Relaxed crystal structures

Sr2AlSbO6 (C2/m), relaxed in r2SCAN:
{"group": "C2/m", "cell": {"a": 9.515, "b": 5.494, "c": 5.501, "beta": 125.31}, "sites": [["Sr", "4i", 0.2501, 0, 0.7502], ["Al", "2a", 0, 0, 0], ["Sb", "2d", 0, 0.5, 0.5], ["O", "4i", 0.2464, 0, 0.266], ["O", "8j", 0.0099, 0.2464, 0.7635]]}

Ba2RhSbO6 (Fm-3m), relaxed in r2SCAN:
{"group": "Fm-3m", "cell": {"a": 8.128}, "sites": [["Ba", "8c", 0.25, 0.25, 0.25], ["Rh", "4a", 0, 0, 0], ["Sb", "4b", 0.5, 0.5, 0.5], ["O", "24e", 0.2558, 0, 0]]}

Sr2AlSbO6 (R-3), relaxed in r2SCAN:
{"group": "R-3", "cell": {"a": 5.497, "c": 13.449}, "sites": [["Sr", "6c", 0, 0, 0.2499], ["Al", "3a", 0, 0, 0], ["Sb", "3b", 0, 0, 0.5], ["O", "18f", 0.1805, 0.3286, 0.0821]]}

Na2TaSbO6 (P21/c), relaxed in r2SCAN:
{"group": "P2_1/n", "cell": {"a": 5.427, "b": 5.492, "c": 7.73, "beta": 90.01}, "sites": [["Na", "4e", 0.9944, 0.0288, 0.2504], ["Ta", "2c", 0.5, 0, 0.5], ["Sb", "2b", 0.5, 0, 0], ["O", "4e", 0.0732, 0.4847, 0.2503], ["O", "4e", 0.7096, 0.2886, 0.037], ["O", "4e", 0.2106, 0.2112, 0.9621]]}

Sr2AlSbO6 (I4/m), relaxed in r2SCAN:
{"group": "I4/m", "cell": {"a": 5.49, "c": 7.786}, "sites": [["Sr", "4d", 0, 0.5, 0.25], ["Al", "2a", 0, 0, 0], ["Sb", "2b", 0, 0, 0.5], ["O", "4e", 0, 0, 0.2466], ["O", "8h", 0.2322, 0.2605, 0]]}

K2TaSbO6 (Imma), relaxed in r2SCAN:
{"group": "Imma", "cell": {"a": 7.484, "b": 7.414, "c": 10.546}, "sites": [["K", "4b", 0, 0, 0.5], ["K", "4d", 0.25, 0.25, 0.75], ["Sb", "4a", 0, 0, 0], ["Ta", "4c", 0.25, 0.25, 0.25], ["O", "4e", 0, 0.25, 0.93], ["O", "4e", 0, 0.25, 0.313], ["O", "16j", 0.1898, 0.0591, 0.1248]]}
